Relaxed structures from a DFT study of Al on Si's site in SiC (P63mc); 4H polytype, hexagonal (h) Si site

They can include metastable forms, forms that only their symmetry keeps from distorting, and reference structures, such as a clean host or a free molecule. Many lattices were held, and may come from another functional.

A supercell with the defect (1 Al, 36 C and 35 Si atoms, charge -1), relaxed in r2SCAN:
72
Lattice="9.228 0 0 4.614 7.9917 0 0 0 10.0714" pbc="T T T"
Si 3.07 -0.001 0.005
Si 6.151 -0.001 0.005
Si 1.545 2.667 0.014
Si 4.611 2.666 0.004
Si 7.677 2.667 0.014
Si 3.076 5.323 0.004
Si 6.145 5.323 0.004
Si 9.225 5.322 0.005
Si 4.611 7.978 0.014
C 3.075 0 1.89
C 6.153 0 1.89
C 1.602 2.7 1.862
C 4.614 2.659 1.889
C 7.626 2.7 1.862
C 6.155 5.329 1.89
C 9.228 5.326 1.89
C 12.301 5.329 1.89
C 4.614 7.917 1.862
Si 3.072 1.792 2.508
Si 6.161 1.792 2.508
Al 9.231 1.778 2.523
Si 4.617 4.442 2.511
Si 7.683 4.429 2.508
Si 10.778 4.429 2.508
Si 6.139 7.104 2.508
Si 9.231 7.105 2.516
Si 12.322 7.104 2.508
C 3.08 1.784 4.411
C 6.16 1.784 4.411
C 4.62 4.446 4.409
C 7.696 4.443 4.411
C 10.773 4.443 4.411
C 6.156 7.11 4.411
C 9.234 7.11 4.412
C 12.313 7.11 4.411
C 9.234 1.782 4.501
Si 3.075 0.005 5.029
Si 6.158 0.005 5.029
Si 9.231 0.017 5.045
Si 4.617 2.665 5.029
Si 7.704 2.661 5.045
Si 10.757 2.661 5.045
Si 6.157 5.332 5.029
Si 9.231 5.327 5.029
Si 12.305 5.332 5.029
C 3.076 0 6.922
C 6.153 0 6.922
C 1.547 2.668 6.937
C 4.615 2.664 6.918
C 7.682 2.668 6.937
C 3.077 5.328 6.918
C 6.153 5.328 6.918
C 9.229 5.327 6.922
C 4.615 7.982 6.937
Si 1.534 0.887 7.562
Si 4.612 0.887 7.553
Si 7.69 0.887 7.562
Si 9.226 3.547 7.562
Si 3.078 3.552 7.556
Si 6.146 3.552 7.556
Si 4.612 6.209 7.556
Si 7.687 6.213 7.553
Si 10.765 6.213 7.553
C 4.608 0.883 9.447
C 3.077 3.551 9.437
C 6.139 3.551 9.437
C 4.608 6.203 9.437
C 7.683 6.21 9.447
C 10.76 6.21 9.447
C 1.532 0.883 9.452
C 7.684 0.883 9.452
C 9.222 3.546 9.452

A supercell with the defect (1 Al, 128 C and 127 Si atoms, charge -1), relaxed in r2SCAN:
256
Lattice="12.304 0 0 6.152 10.6556 0 0 0 20.1428" pbc="T T T"
Si 3.071 0.002 0.005
Si 6.151 0 0.003
Si 9.231 0.001 0.005
Si 1.547 2.669 0.014
Si 4.613 2.666 0.002
Si 7.689 2.666 0.002
Si 10.755 2.668 0.014
Si 3.077 5.325 0.002
Si 6.151 5.327 -0.001
Si 9.225 5.325 0.002
Si 12.303 5.322 0.005
Si 4.615 7.99 0.002
Si 7.687 7.99 0.002
Si 10.764 7.99 0.003
Si 13.842 7.99 0.003
Si 6.151 10.644 0.014
C 3.075 0.001 1.889
C 6.152 -0.001 1.889
C 9.229 0 1.889
C 1.607 2.704 1.86
C 4.626 2.663 1.888
C 7.678 2.663 1.888
C 10.697 2.704 1.861
C 3.081 5.339 1.888
C 6.152 5.328 1.886
C 9.223 5.338 1.888
C 12.304 5.326 1.889
C 7.696 7.982 1.888
C 10.766 7.992 1.889
C 13.841 7.992 1.889
C 16.911 7.982 1.888
C 6.152 10.575 1.861
Si 3.074 1.791 2.509
Si 6.153 1.779 2.516
Si 9.232 1.791 2.509
Al 12.305 1.777 2.522
Si 4.615 4.441 2.514
Si 7.691 4.44 2.514
Si 10.756 4.43 2.509
Si 13.854 4.43 2.509
Si 6.153 7.105 2.514
Si 9.226 7.103 2.516
Si 12.305 7.099 2.517
Si 15.383 7.103 2.516
Si 7.676 9.765 2.509
Si 10.763 9.77 2.517
Si 13.846 9.77 2.517
Si 16.932 9.764 2.509
C 3.077 1.78 4.412
C 6.154 1.778 4.413
C 9.231 1.78 4.412
C 4.617 4.442 4.412
C 7.692 4.442 4.411
C 10.767 4.44 4.412
C 13.846 4.44 4.412
C 6.154 7.105 4.411
C 9.229 7.105 4.413
C 12.306 7.105 4.412
C 15.382 7.105 4.413
C 7.69 9.769 4.412
C 10.768 9.769 4.412
C 13.844 9.769 4.412
C 16.922 9.769 4.412
C 12.306 1.778 4.502
Si 3.072 0.004 5.028
Si 6.153 0.001 5.032
Si 9.233 0.003 5.028
Si 12.305 0.014 5.043
Si 4.611 2.664 5.032
Si 7.695 2.663 5.032
Si 10.779 2.658 5.043
Si 13.831 2.658 5.043
Si 3.074 5.326 5.032
Si 6.153 5.329 5.032
Si 9.232 5.326 5.032
Si 12.305 5.323 5.028
Si 4.616 7.997 5.032
Si 7.69 7.997 5.032
Si 10.766 7.992 5.031
Si 13.843 7.992 5.032
C 3.076 0.001 6.923
C 6.152 0 6.923
C 9.229 0.001 6.923
C 1.547 2.669 6.939
C 4.615 2.665 6.925
C 7.69 2.665 6.925
C 10.758 2.669 6.939
C 3.077 5.328 6.925
C 6.152 5.328 6.924
C 9.227 5.328 6.925
C 12.304 5.327 6.923
C 4.615 7.991 6.925
C 7.69 7.991 6.925
C 10.766 7.992 6.923
C 13.842 7.992 6.923
C 6.152 10.646 6.939
Si 1.536 0.888 7.555
Si 4.612 0.888 7.551
Si 7.69 0.888 7.551
Si 10.767 0.888 7.555
Si 12.303 3.549 7.555
Si 3.077 3.552 7.558
Si 6.151 3.551 7.551
Si 9.226 3.552 7.558
Si 4.613 6.215 7.551
Si 7.69 6.215 7.551
Si 10.766 6.214 7.551
Si 13.841 6.214 7.551
Si 6.151 8.878 7.558
Si 9.226 8.88 7.551
Si 12.303 8.879 7.551
Si 15.38 8.88 7.551
C 4.612 0.886 9.448
C 7.688 0.886 9.448
C 6.15 3.55 9.448
C 4.612 6.214 9.448
C 7.688 6.214 9.448
C 10.764 6.214 9.448
C 13.84 6.214 9.448
C 9.226 8.878 9.448
C 12.302 8.878 9.447
C 15.378 8.878 9.448
C 1.537 0.886 9.452
C 10.763 0.886 9.452
C 3.077 3.552 9.454
C 9.223 3.552 9.454
C 12.302 3.551 9.452
C 6.15 8.875 9.454
Si 3.075 -0.001 10.071
Si 6.151 -0.001 10.069
Si 9.227 -0.001 10.071
Si 1.538 2.663 10.071
Si 4.614 2.663 10.071
Si 7.688 2.663 10.071
Si 10.764 2.663 10.071
Si 3.076 5.327 10.071
Si 6.151 5.327 10.07
Si 9.226 5.327 10.071
Si 12.303 5.327 10.071
Si 4.613 7.99 10.071
Si 7.689 7.99 10.071
Si 10.765 7.991 10.069
Si 13.841 7.991 10.069
Si 6.151 10.654 10.071
C 0 0 11.96
C 3.076 0 11.959
C 6.152 -0.001 11.958
C 9.227 0 11.96
C 1.538 2.664 11.96
C 4.614 2.663 11.96
C 7.689 2.663 11.96
C 10.766 2.664 11.96
C 3.076 5.328 11.96
C 6.152 5.328 11.958
C 9.228 5.328 11.96
C 12.304 5.328 11.959
C 4.613 7.991 11.96
C 7.69 7.991 11.96
C 10.766 7.992 11.958
C 13.841 7.992 11.958
Si 3.077 1.776 12.591
Si 6.153 1.776 12.59
Si 9.229 1.776 12.591
Si 12.305 1.777 12.591
Si 4.615 4.44 12.59
Si 7.691 4.44 12.59
Si 10.767 4.44 12.591
Si 13.842 4.44 12.591
Si 6.153 7.104 12.59
Si 9.229 7.105 12.59
Si 12.305 7.104 12.59
Si 15.38 7.105 12.59
Si 7.691 9.768 12.591
Si 10.767 9.768 12.59
Si 13.842 9.768 12.59
Si 16.919 9.768 12.591
C 3.078 1.778 14.483
C 6.154 1.777 14.481
C 9.23 1.777 14.483
C 12.306 1.778 14.483
C 4.616 4.442 14.482
C 7.692 4.442 14.482
C 10.768 4.442 14.483
C 13.844 4.442 14.483
C 6.154 7.106 14.482
C 9.231 7.106 14.482
C 12.306 7.106 14.483
C 15.381 7.106 14.481
C 7.692 9.77 14.483
C 10.768 9.769 14.483
C 13.844 9.769 14.483
C 16.92 9.77 14.483
Si 0.001 0.001 15.11
Si 3.077 0.001 15.11
Si 6.153 0.001 15.109
Si 9.229 0.001 15.11
Si 1.539 2.665 15.11
Si 4.615 2.664 15.107
Si 7.691 2.664 15.107
Si 10.767 2.665 15.11
Si 3.077 5.329 15.107
Si 6.153 5.329 15.107
Si 9.229 5.329 15.107
Si 12.305 5.328 15.11
Si 4.614 7.993 15.107
Si 7.692 7.993 15.107
Si 10.767 7.993 15.109
Si 13.843 7.993 15.109
C 0 0 16.994
C 3.076 0 16.994
C 6.152 0 16.994
C 9.228 0 16.994
C 1.539 2.664 16.994
C 4.616 2.663 16.99
C 7.689 2.663 16.99
C 10.766 2.664 16.994
C 3.076 5.33 16.99
C 6.152 5.328 16.992
C 9.228 5.329 16.99
C 12.304 5.328 16.994
C 4.613 7.991 16.99
C 7.692 7.991 16.99
C 10.766 7.992 16.995
C 13.842 7.992 16.995
Si 1.536 0.888 17.633
Si 4.613 0.888 17.628
Si 7.69 0.888 17.628
Si 10.766 0.888 17.633
Si 3.078 3.553 17.624
Si 6.151 3.551 17.626
Si 9.225 3.553 17.624
Si 12.303 3.55 17.633
Si 4.613 6.215 17.626
Si 7.69 6.215 17.626
Si 10.765 6.214 17.628
Si 13.841 6.214 17.628
Si 6.151 8.876 17.624
Si 9.227 8.88 17.628
Si 12.303 8.879 17.629
Si 15.38 8.879 17.628
C 1.535 0.887 19.52
C 4.612 0.887 19.519
C 7.688 0.887 19.519
C 10.765 0.887 19.52
C 12.302 3.549 19.52
C 3.081 3.554 19.504
C 6.15 3.551 19.515
C 9.219 3.554 19.504
C 4.612 6.214 19.515
C 7.688 6.214 19.515
C 10.764 6.214 19.519
C 13.84 6.214 19.519
C 6.15 8.87 19.504
C 9.226 8.878 19.519
C 12.302 8.878 19.52
C 15.378 8.878 19.519

A supercell with the defect (1 Al, 36 C and 35 Si atoms, charge -1), relaxed in HSE06 with r2SCAN's correction to the forces for the k-mesh:
72
Lattice="9.2062 0 0 4.6031 7.9728 0 0 0 10.0483" pbc="T T T"
Si 3.063 -0.001 0.005
Si 6.137 -0.001 0.005
Si 1.541 2.661 0.013
Si 4.6 2.66 0.004
Si 7.659 2.661 0.013
Si 3.069 5.311 0.004
Si 6.131 5.311 0.004
Si 9.203 5.31 0.005
Si 4.6 7.959 0.013
C 3.068 0 1.886
C 6.138 0 1.886
C 1.6 2.695 1.857
C 4.603 2.653 1.886
C 7.606 2.695 1.857
C 6.141 5.317 1.886
C 9.206 5.314 1.886
C 12.271 5.316 1.886
C 4.603 7.896 1.857
Si 3.065 1.787 2.503
Si 6.146 1.787 2.503
Al 9.209 1.773 2.518
Si 4.606 4.431 2.505
Si 7.665 4.419 2.503
Si 10.752 4.419 2.503
Si 6.125 7.087 2.503
Si 9.209 7.089 2.51
Si 12.292 7.087 2.503
C 3.073 1.779 4.401
C 6.146 1.779 4.401
C 4.609 4.435 4.399
C 7.677 4.433 4.401
C 10.747 4.433 4.401
C 6.141 7.094 4.401
C 9.212 7.093 4.402
C 12.284 7.094 4.401
C 9.212 1.778 4.494
Si 3.068 0.005 5.017
Si 6.144 0.005 5.017
Si 9.209 0.015 5.034
Si 4.606 2.659 5.017
Si 7.685 2.655 5.034
Si 10.733 2.655 5.034
Si 6.142 5.32 5.017
Si 9.209 5.314 5.017
Si 12.276 5.32 5.017
C 3.069 0 6.906
C 6.139 0 6.906
C 1.544 2.662 6.922
C 4.604 2.657 6.902
C 7.664 2.662 6.922
C 3.069 5.315 6.902
C 6.138 5.315 6.902
C 9.207 5.314 6.906
C 4.604 7.963 6.922
Si 1.531 0.885 7.544
Si 4.601 0.885 7.536
Si 7.672 0.885 7.544
Si 3.071 3.543 7.538
Si 6.131 3.543 7.538
Si 9.204 3.539 7.544
Si 4.601 6.194 7.538
Si 7.669 6.198 7.536
Si 10.74 6.198 7.536
C 1.528 0.881 9.43
C 4.597 0.881 9.426
C 7.666 0.881 9.43
C 3.069 3.542 9.415
C 6.124 3.542 9.415
C 9.2 3.538 9.43
C 4.597 6.188 9.415
C 7.665 6.196 9.426
C 10.735 6.196 9.426

A supercell with the defect (1 Al, 36 C and 35 Si atoms, charge -1), relaxed in PBEsol with r2SCAN's correction to the forces for the k-mesh:
72
Lattice="9.2371 0 0 4.6185 7.9995 0 0 0 10.0796" pbc="T T T"
Si 3.073 -0.001 0.005
Si 6.157 -0.001 0.005
Si 1.545 2.67 0.013
Si 4.615 2.668 0.004
Si 7.684 2.67 0.012
Si 3.079 5.329 0.004
Si 6.151 5.329 0.005
Si 9.233 5.328 0.005
Si 4.615 7.986 0.012
C 3.078 0 1.892
C 6.159 0 1.892
C 1.604 2.703 1.863
C 4.619 2.661 1.892
C 7.633 2.703 1.863
C 6.162 5.334 1.892
C 9.237 5.331 1.892
C 12.312 5.334 1.892
C 4.619 7.924 1.863
Si 3.076 1.793 2.511
Si 6.167 1.793 2.511
Al 9.239 1.779 2.526
Si 4.621 4.446 2.513
Si 7.692 4.434 2.511
Si 10.788 4.434 2.511
Si 6.146 7.111 2.511
Si 9.24 7.112 2.518
Si 12.333 7.111 2.511
C 3.083 1.786 4.414
C 6.167 1.786 4.414
C 7.704 4.448 4.414
C 10.783 4.448 4.414
C 4.625 4.451 4.412
C 6.162 7.118 4.414
C 9.244 7.117 4.416
C 12.325 7.118 4.414
C 9.243 1.784 4.508
Si 3.079 0.006 5.033
Si 6.165 0.006 5.033
Si 9.24 0.015 5.049
Si 4.622 2.668 5.032
Si 7.711 2.664 5.05
Si 10.77 2.664 5.05
Si 6.163 5.338 5.033
Si 9.24 5.333 5.033
Si 12.317 5.338 5.032
C 3.079 0 6.928
C 6.16 0 6.928
C 1.549 2.671 6.943
C 4.619 2.666 6.923
C 7.69 2.671 6.943
C 3.08 5.333 6.923
C 6.159 5.333 6.923
C 9.238 5.332 6.928
C 4.619 7.989 6.943
Si 1.536 0.887 7.567
Si 4.617 0.888 7.56
Si 7.698 0.887 7.567
Si 3.082 3.555 7.562
Si 6.152 3.555 7.562
Si 9.235 3.551 7.568
Si 4.617 6.214 7.562
Si 7.695 6.219 7.56
Si 10.776 6.219 7.56
C 3.079 3.554 9.445
C 6.144 3.554 9.445
C 4.612 6.208 9.445
C 1.532 0.884 9.459
C 4.612 0.884 9.455
C 7.691 0.884 9.459
C 9.23 3.55 9.459
C 7.69 6.216 9.455
C 10.77 6.216 9.455
